Relaxed structures: amorphous Ge9Ag7Te84

A learned potential made each cell by melting and quenching, and DFT then relaxed it at 0 K.

A cell of the glass, with its volume free (Ag6Ge9Te82), relaxed in r2SCAN+rVV10:
97
Lattice="14.8949 0 0 0 14.8949 0 0 0 14.8949" pbc="T T T"
Te 8.606 13.635 0
Te 14.594 7.379 0.185
Ge 1.903 9.109 0.245
Te 4.263 11.98 0.174
Ag 11.058 12.181 0.392
Te 6.55 10.449 0.453
Te 5.288 1.453 0.56
Te 12.258 3.951 0.811
Te 6.359 6.144 0.81
Te 9.08 5.739 1.199
Te 12.05 14.722 1.466
Te 2.305 14.553 1.616
Te 0.731 11.105 1.74
Te 1.754 4.074 1.757
Te 9.452 8.413 2.027
Te 3.005 7.426 2.083
Ag 5.577 8.408 2.222
Ge 14.338 5.412 2.364
Te 8.711 0.221 2.458
Te 5.325 4.081 2.501
Te 0.857 1.634 2.846
Ge 7.35 11.51 2.811
Te 13.367 9.192 2.985
Te 9.928 11.426 3.111
Te 6.344 13.89 3.351
Te 13.366 13.879 3.748
Te 11.307 2.828 4.128
Te 0.976 7.238 4.101
Te 11.771 7.219 4.29
Te 1.743 10.701 4.328
Te 7.382 3.929 4.376
Ge 7.888 7.999 4.492
Te 6.064 9.944 4.514
Te 13.946 3.77 4.781
Te 2.764 13.576 4.806
Te 4.008 1.414 4.969
Ge 14.006 10.917 5.095
Te 2.134 4.866 5.18
Ag 11.477 0.36 5.375
Te 6.27 6.151 5.719
Te 10.013 4.526 6.033
Te 10.829 12.488 5.954
Ag 7.057 13.11 6.011
Te 14.629 1.044 6.326
Te 13.69 6.825 6.337
Te 9.677 8.88 6.384
Te 3.728 8.387 6.582
Te 8.105 0.694 6.729
Te 4.376 12.619 6.953
Te 14.874 13.104 7.111
Te 5.518 1.626 7.273
Te 13.789 9.419 7.349
Te 8.699 11.362 7.444
Te 2.309 6.266 7.75
Te 1.743 1.914 8.109
Te 8.489 6.553 8.063
Te 11.973 0.87 8.152
Te 11.717 3.721 8.157
Te 12.462 12.617 8.382
Ge 3.112 10.438 8.586
Te 5.545 9.307 8.943
Te 7.355 4.088 9.128
Ge 4.041 14.343 9.083
Te 9.481 0.238 9.49
Te 14.502 4.884 9.641
Te 10.781 6.534 9.871
Te 6.368 13.322 9.958
Ag 9.737 2.974 10.113
Te 3.366 4.028 10.267
Te 0.71 0.803 10.413
Te 2.536 8.119 10.403
Te 11.296 9.102 10.568
Te 0.166 11.991 10.815
Te 5.689 5.399 10.949
Te 14.802 7.644 11.038
Te 2.908 12.288 10.962
Te 6.315 10.659 11.428
Te 14.091 3.048 11.629
Te 11.216 0.309 11.968
Te 8.995 11.887 11.974
Ag 2.791 14.882 12.266
Te 9.645 4.392 12.441
Te 7.49 8.085 12.603
Ge 9.691 9.429 12.644
Te 11.885 12.566 12.562
Te 3.282 2.717 12.77
Te 14.575 10.089 12.763
Ge 8.568 0.574 12.86
Te 3.68 7.148 13.127
Te 6.056 3.066 13.329
Te 12.289 5.219 13.261
Te 5.209 14.135 13.517
Te 1.491 5.667 13.574
Te 0.705 13.962 14.156
Te 9.049 2.632 14.562
Te 13.873 1.229 14.714
Te 11.241 9.354 14.782

A cell of the glass, with its volume free (Ag8Ge9Te85), relaxed in r2SCAN+rVV10:
102
Lattice="15.0852 0 0 0 15.0852 0 0 0 15.0852" pbc="T T T"
Te 4.906 11.085 0.032
Te 2.376 3.599 0.134
Ag 5.146 2.577 0.209
Ge 1.522 10.233 0.188
Te 8.76 10.752 0.184
Te 14.471 5.657 0.281
Te 8.197 6.597 0.43
Te 8.467 2.454 0.457
Te 0.414 1.243 0.614
Te 9.779 13.856 0.581
Te 10.887 8.286 0.848
Te 14.116 9.815 0.912
Te 4.896 14.942 0.852
Te 11.015 1.373 1.042
Te 2.494 12.525 1.043
Te 3.049 8.273 1.136
Te 13.696 14.129 1.439
Te 12.08 5.79 1.802
Ge 0.959 6.851 2.103
Te 14.261 3.328 2.443
Te 7.684 10.045 2.784
Ge 7.846 3.174 2.884
Te 5.25 3.405 3.038
Te 8.88 5.621 3.143
Te 11.758 11.226 3.079
Te 6.406 14.763 3.157
Te 14.691 8.675 3.453
Ag 11.335 1.181 3.799
Te 1.532 4.95 3.859
Ag 2.5 9.125 3.854
Te 5.69 6.199 4.01
Te 4.058 11.461 3.966
Te 2.732 0.959 4.118
Ag 7.766 12.494 4.072
Te 10.063 9.37 4.225
Te 10.522 13.433 4.215
Te 0.321 14.722 4.623
Te 8.833 1.752 4.841
Te 13.774 1.926 4.875
Te 12.12 5.219 5.12
Ge 4.502 14.083 5.092
Te 3.216 6.828 5.295
Te 6.846 8.513 5.609
Te 0.804 11.262 5.868
Te 9.594 4.495 6.089
Ge 5.367 10.611 6.072
Te 12.505 13.835 6.288
Te 15.065 7.141 6.721
Te 2.504 2.897 6.798
Te 6.875 12.62 6.776
Te 6.141 1.179 7.042
Te 12.059 9.516 7.014
Ge 13.603 11.59 7.169
Te 2.096 13.284 7.27
Te 13.853 4.718 7.517
Te 9.514 11.149 7.518
Te 9.94 6.869 7.702
Te 6.777 3.763 7.843
Te 3.954 9.554 8.033
Te 10.085 0.691 8.151
Te 3.805 1.147 8.643
Te 14.533 14.751 8.615
Te 7.366 7.102 8.665
Te 2.668 4.924 8.842
Te 12.518 1.712 9.031
Te 0.462 8.479 9.059
Ag 7.845 9.741 9.31
Te 3.282 11.815 9.399
Te 10.239 12.957 9.535
Te 14.001 12.183 9.704
Te 8.759 2.895 9.767
Te 12.906 8.745 9.985
Te 0.187 4.662 10.11
Te 7.332 13.922 10.185
Ag 4.433 3.472 10.492
Te 8.305 5.628 11.138
Te 6.865 11.205 11.413
Te 4.794 14.543 11.402
Te 5.011 7.922 11.493
Te 9.87 8.62 11.524
Te 1.102 1.438 11.557
Ge 5.776 5.298 11.886
Te 12.38 3.856 12.142
Te 10.35 1.711 12.339
Te 9.747 11.42 12.282
Te 12.491 14.897 12.31
Te 2.483 7.476 12.432
Te 5.57 1.894 12.493
Te 2.127 3.884 12.504
Te 13.726 7.578 12.521
Te 1.648 10.207 12.612
Te 8.492 14.273 12.87
Te 0.021 12.881 12.997
Ge 11.301 7.463 13.408
Ag 13.983 2.015 13.475
Te 12.579 11.116 13.457
Te 6.675 9.133 13.616
Te 2.078 14.762 13.636
Te 10.332 5.013 13.781
Ag 5.991 13.33 13.896
Ge 12.149 13.476 14.537
Te 5.755 5.267 14.562

A cell of the glass, with its volume free (Ag6Ge9Te82), relaxed in r2SCAN+rVV10:
97
Lattice="14.926 0 0 0 14.926 0 0 0 14.926" pbc="T T T"
Te 5.733 14.353 0.191
Te 4.206 10.931 0.276
Te 4.735 6.638 0.749
Te 12.463 9.665 0.705
Te 14.481 2.623 0.942
Te 10.091 6.05 0.885
Te 7.677 3.002 0.991
Te 9.217 12.114 1.005
Ag 6.565 8.707 1.473
Te 2.276 13.63 1.462
Te 3.551 2.336 1.619
Te 1.213 4.74 1.877
Te 0.303 11.719 1.906
Te 11.716 1.688 2.021
Te 13.287 13.823 1.965
Te 14.394 6.964 2.094
Ge 1.349 1.067 2.296
Te 6.342 5.069 2.722
Te 4.178 9.556 2.799
Te 9.733 14.703 2.944
Te 8.628 7.507 2.987
Ge 7.776 1.459 3.114
Te 10.175 9.905 3.347
Ag 1.691 8.174 3.354
Te 6.699 12.497 3.846
Te 5.541 0.218 3.869
Ag 4.342 3.56 4.047
Ag 12.371 2.686 4.396
Te 13.094 10.088 4.436
Te 1.154 1.338 4.935
Te 2.876 6.07 4.865
Te 4.341 11.577 4.932
Te 13.223 6.637 5.193
Te 8.133 2.98 5.291
Te 0.893 10.051 5.291
Te 14.272 4.112 5.605
Te 5.618 6.917 5.571
Te 8.618 10.693 5.586
Te 1.256 13.564 5.566
Te 8.995 6.23 5.89
Te 12.009 12.271 5.955
Te 10.486 1.917 6.327
Te 4.215 2.518 6.629
Ge 6.463 0.755 6.686
Ge 0.054 7.981 6.664
Te 10.032 8.585 7.215
Te 9.067 14.337 7.341
Te 14.147 13.24 7.418
Te 2.096 6.643 7.548
Te 5.533 8.77 7.568
Te 4.951 13.397 7.592
Te 5.483 4.654 7.902
Te 7.346 12.11 8.222
Te 12.915 3.071 8.38
Te 9.074 5.005 8.517
Te 11.554 6.314 8.742
Te 13.718 8.981 8.742
Te 2.61 10.621 8.881
Te 10.636 11.214 8.968
Te 7.577 1.401 9.198
Ag 8.945 7.631 9.744
Te 0.29 3.548 9.793
Te 1.127 14.629 9.816
Te 1.187 8.43 10.059
Te 3.31 1.539 10.168
Te 6.182 7.418 10.177
Te 11.22 1.782 10.516
Te 5.852 3.441 10.463
Te 12.268 13.043 10.533
Ge 2.025 12.321 10.732
Ge 5.721 14.476 10.799
Te 14.346 5.876 11.136
Te 9.362 10.088 11.28
Te 7.884 12.902 11.628
Te 13.084 10.634 11.731
Te 5.471 9.662 11.769
Te 8.902 4.207 11.86
Te 3.484 5.968 11.854
Te 10.993 7.717 12.04
Te 3.929 12.828 12.421
Te 12.884 2.203 12.646
Te 0.606 11.388 12.738
Te 14.149 14.548 12.729
Te 3.061 1.977 12.973
Te 7.357 6.272 12.963
Te 5.988 1.357 13.053
Te 11.214 4.848 13.269
Te 1.111 5.411 13.304
Te 3.47 8.641 13.489
Ge 5.206 4.763 13.701
Ag 1.988 14.485 13.776
Te 9.036 1.121 13.864
Ge 8.045 13.649 14.134
Te 14.378 8.02 14.315
Te 12.197 13.408 14.427
Te 8.243 9.829 14.492
Ge 10.463 8.335 14.574

A cell of the glass, with its volume free (Ag8Ge9Te86), relaxed in r2SCAN+rVV10:
103
Lattice="15.25 0 0 0 15.25 0 0 0 15.25" pbc="T T T"
Te 5.674 0.85 0.204
Te 4.253 5.097 0.593
Te 6.87 12.801 0.761
Te 1.462 5.728 0.953
Te 13.751 6.674 0.985
Te 13.359 14.378 1.084
Te 8.271 10.354 1.19
Ag 1.759 8.462 1.394
Te 0.859 1.468 1.477
Te 12.845 4.088 1.534
Te 9.681 7.011 1.488
Te 8.778 14.805 1.664
Te 4.453 8.969 1.8
Te 14.783 10.162 1.776
Ag 7.235 4.254 2.084
Te 10.819 11.509 2.491
Te 1.461 12.059 2.457
Te 11.036 1.466 2.636
Te 5.27 2.37 2.704
Ge 4.896 6.541 2.801
Te 12.136 7.647 3.438
Te 9.559 3.648 3.641
Te 14.715 3.942 3.66
Te 1.887 0.279 3.8
Te 7.303 6.665 3.781
Ge 12.864 13.034 3.892
Te 7.424 0.03 4.05
Ge 0.167 13.581 4.166
Te 0.667 8.372 4.434
Te 5.499 12.069 4.358
Te 3.247 6.07 4.806
Te 4.418 9.545 4.826
Ge 13.042 5.622 4.871
Te 11.68 15.186 5.212
Te 4.598 3.682 5.425
Ge 1.966 10.436 5.595
Te 10.277 10.482 5.717
Ge 11.913 3.559 5.757
Te 9.198 13.815 5.766
Te 10.549 7.725 5.992
Te 13.006 11.278 6.052
Te 8.62 2.412 6.199
Ag 8.142 6.094 6.394
Te 0.859 4.269 6.574
Te 14.604 6.983 6.586
Te 0.832 12.882 6.623
Te 6.693 12.029 6.82
Te 2.001 1.647 7.153
Te 14.84 0.166 7.485
Te 5.401 0.58 7.588
Te 10.13 4.327 7.644
Te 6.234 4.497 7.811
Te 12.069 13.683 7.762
Te 13.77 3.566 7.947
Te 2.037 9.062 7.908
Te 4.716 13.245 8.369
Te 8.156 0.648 8.714
Te 5.659 8.018 8.884
Te 3.98 5.618 9.088
Ag 13.538 6.027 9.231
Te 11.144 0.73 9.297
Te 9.441 8.362 9.407
Te 2.429 2.779 9.798
Te 3.837 10.003 9.892
Te 14.263 12.372 9.929
Ag 5.119 1.72 10.132
Te 14.843 9.331 10.078
Te 8.035 11.913 10.21
Te 0.912 6.695 10.308
Te 7.96 5.059 10.424
Ag 15.179 3.907 10.464
Te 2.052 14.633 10.554
Te 11.383 6.878 10.748
Te 10.724 11.618 10.679
Ge 7.38 7.657 11.06
Ge 11.004 14.18 11.249
Ag 7.73 1.476 11.306
Te 1.412 11.994 11.406
Te 6.038 3.702 11.917
Te 4.473 14.755 11.9
Te 12.935 8.81 12.087
Te 11.119 3.114 12.202
Te 13.417 14.207 12.24
Te 13.665 4.574 12.787
Te 5.584 10.225 12.798
Te 7.378 12.671 12.867
Te 9.189 15.036 12.95
Te 2.705 3.408 13.058
Te 1.011 6.279 13.206
Te 15.202 2.254 13.626
Ge 3.605 1.063 13.849
Te 1.803 9.275 13.794
Te 9.341 9.99 13.885
Ag 7.375 2.409 13.98
Te 3.513 11.633 13.976
Te 12.552 0.936 14.296
Te 14.763 10.871 14.252
Te 5.014 7.516 14.449
Te 9.878 3.414 14.703
Te 7.994 5.534 14.838
Te 1.578 14.901 14.758
Te 11.417 8.179 14.883
Te 11.68 12.43 15.193

A cell of the glass, with its volume free (Ag6Ge9Te82), relaxed in r2SCAN+rVV10:
97
Lattice="14.8296 0 0 0 14.8296 0 0 0 14.8296" pbc="T T T"
Te 1.078 3.991 0.095
Te 9.044 7.197 0.271
Te 1.605 10.056 0.475
Te 13.577 1.289 0.81
Te 5.423 5.193 0.856
Te 9.255 1.087 1.062
Te 13.728 5.653 1.33
Te 8.762 11.359 1.266
Te 9.254 4.534 1.399
Ge 4.136 7.356 1.354
Te 13.045 13.298 1.389
Ge 7.082 14.386 1.397
Ag 11.84 3.451 1.479
Te 5.183 1.47 1.934
Ag 0.167 8.079 1.978
Te 12.989 10.176 2.029
Te 5.492 9.494 2.132
Ge 1.02 13.273 2.135
Te 4.072 13.441 2.51
Te 1.847 3.858 2.812
Te 0.527 1.032 3.023
Te 2.354 6.88 3.201
Te 9.286 9.698 3.43
Ge 9.546 5.735 3.717
Te 7.499 7.434 3.658
Te 3.369 10.776 3.71
Te 11.567 7.465 3.851
Te 9.89 0.11 4.06
Te 7.386 13.428 4.118
Te 11.887 2.641 4.171
Te 12.184 13.348 4.302
Te 6.643 1.921 4.385
Te 5.808 4.713 4.358
Te 14.435 9.94 4.383
Ag 14.406 3.784 4.495
Te 1.043 12.578 4.877
Te 3.101 14.696 4.975
Te 13.644 6.361 5.351
Te 9.958 4 5.619
Te 3.018 3.593 6.161
Te 4.825 11.382 6.172
Te 5.758 8.828 6.743
Te 6.861 5.329 6.896
Te 10.053 7.536 6.885
Te 10.649 10.303 6.949
Te 8.249 13.116 6.94
Te 3.058 7.876 7.194
Te 0.284 3.749 7.286
Te 13.363 10.147 7.286
Te 12.077 13.34 7.288
Te 11.121 1.071 7.642
Te 2.129 1.325 7.565
Ge 12.827 7.137 7.832
Te 8.337 1.047 8.068
Te 4.866 0.434 8.205
Te 2.02 10.765 8.474
Ge 4.834 4.742 8.584
Te 0.606 6.864 8.642
Te 12.465 4.458 8.797
Te 6.247 12.53 8.89
Te 9.036 3.695 9.415
Te 1.031 13.31 9.423
Te 9.282 7.173 9.588
Te 7.932 10.32 9.761
Te 4.387 7.251 9.909
Te 13.055 1.256 10.064
Te 9.971 12.171 10.332
Te 0.755 9.052 10.421
Ge 12.315 10.685 10.437
Te 6.531 3.852 10.572
Te 11.652 8.016 10.708
Te 4.42 1.038 10.877
Te 2.684 5.117 11.04
Ge 13.561 4.537 11.243
Te 4.098 11.416 11.236
Ge 2.86 13.79 11.276
Te 0.437 2.616 11.549
Te 12.995 13.704 11.569
Te 10.244 1.776 11.738
Te 0.201 6.449 12.379
Ag 7.047 10.03 12.382
Te 5.979 7.438 12.563
Te 8.4 5.972 12.674
Ag 9.006 12.842 12.871
Te 11.515 4.316 12.958
Te 0.648 11.299 13.023
Te 12.642 10.692 13.238
Te 7.986 2.099 13.5
Ag 3.676 4.878 13.584
Te 6.591 14.015 13.558
Te 1.767 14.314 13.637
Te 11.17 14.554 13.594
Te 9.541 10.112 13.747
Te 5.148 11.493 13.848
Te 3.123 8.127 13.85
Te 12.567 6.916 13.985
Te 3.292 1.849 14.09

A cell of the glass, with its volume free (Ag8Ge9Te86), relaxed in r2SCAN+rVV10:
103
Lattice="15.1611 0 0 0 15.1611 0 0 0 15.1611" pbc="T T T"
Te 13.551 1.683 0.131
Te 13.42 6.574 0.43
Te 8.02 0.876 0.636
Te 3.76 15.089 0.597
Te 0.724 9.877 0.695
Te 12.435 12.589 0.817
Te 3.908 7.744 1.152
Te 15.137 12.505 1.209
Te 11.138 8.205 1.682
Ge 4.032 5.225 1.819
Ge 6.019 2.117 1.962
Te 4.389 12.615 1.98
Te 1.523 4.391 2.161
Te 6.764 9.066 2.185
Te 8.584 13.716 2.219
Te 13.095 4.505 2.435
Te 7.635 4.267 2.602
Te 9.279 10.301 2.598
Te 1.826 1.688 2.869
Te 0.653 7.65 3.006
Ge 6.341 13.438 3.507
Te 10.957 0.784 3.814
Te 5.412 5.128 4.053
Ag 9.222 2.809 4.33
Te 13.731 6.437 4.374
Te 12.818 10.103 4.398
Te 1.916 10.593 4.371
Te 11.719 12.699 4.421
Te 6.066 0.685 4.485
Te 14.515 13.65 4.525
Te 5.562 9.288 4.713
Te 8.919 7.217 4.773
Te 12.986 2.275 4.998
Te 2.639 13.193 5.078
Te 3.241 1.87 5.265
Te 10.544 5.082 5.452
Te 2.433 6.151 5.632
Te 6.758 11.78 5.601
Ge 14.963 10.441 5.915
Ag 9.593 11.591 6.098
Te 14.262 0.339 6.565
Te 10.52 9.008 6.638
Ag 6.854 7.598 6.685
Te 8.055 14.434 6.656
Te 1.626 3.722 6.82
Te 6.355 3.146 7.248
Te 14.792 8.137 7.239
Te 4.185 7.049 7.656
Te 3.652 9.784 7.699
Te 2.392 12.961 7.846
Te 11.774 14.148 7.941
Ge 9.908 4.655 7.966
Te 10.487 2.104 8.122
Te 14.829 11.865 8.129
Te 13.646 5.114 8.332
Ag 6.347 10.08 8.27
Te 5.425 14.871 8.333
Te 7.45 5.415 8.457
Ag 3.967 3.571 8.646
Te 12.838 9.564 8.65
Te 9.223 12.819 8.68
Te 8.69 8.731 8.849
Ag 7.756 1.405 8.917
Te 11.367 6.232 9.464
Te 13.328 2.546 9.583
Te 1.413 5.389 9.948
Te 3.412 1.028 9.957
Te 6.28 12.46 9.978
Te 13.102 14.644 10.299
Te 1.471 9.507 10.535
Ag 10.94 1.394 11.034
Te 3.956 5.008 11.132
Te 5.241 7.616 11.248
Te 1.576 13.563 11.171
Te 8.358 0.256 11.44
Te 0.561 2.597 11.464
Te 7.199 10.124 11.655
Te 6.931 2.674 11.763
Ge 4.023 12.648 11.815
Te 10.225 4.272 11.98
Te 8.073 6.158 11.976
Te 15.082 6.868 11.972
Te 10.231 12.096 12.14
Ge 4.718 1.388 12.218
Te 0.05 11.329 12.159
Te 11.355 8.361 12.327
Ge 3.143 8.739 12.42
Te 12.551 13.294 13.192
Te 0.096 0.47 13.394
Te 14.359 4.466 13.441
Ag 11.811 5.816 13.534
Te 5.455 14.302 13.491
Te 11.16 1.061 13.898
Te 13.645 9.228 13.939
Te 3.603 10.894 13.854
Te 3.131 2.537 14.057
Te 2.083 7.028 14.099
Te 6.579 10.922 14.259
Ge 10.034 8.691 14.515
Te 8.107 6.897 14.615
Te 9.626 3.327 14.659
Te 9.484 11.341 14.798
Te 5.375 4.035 14.966
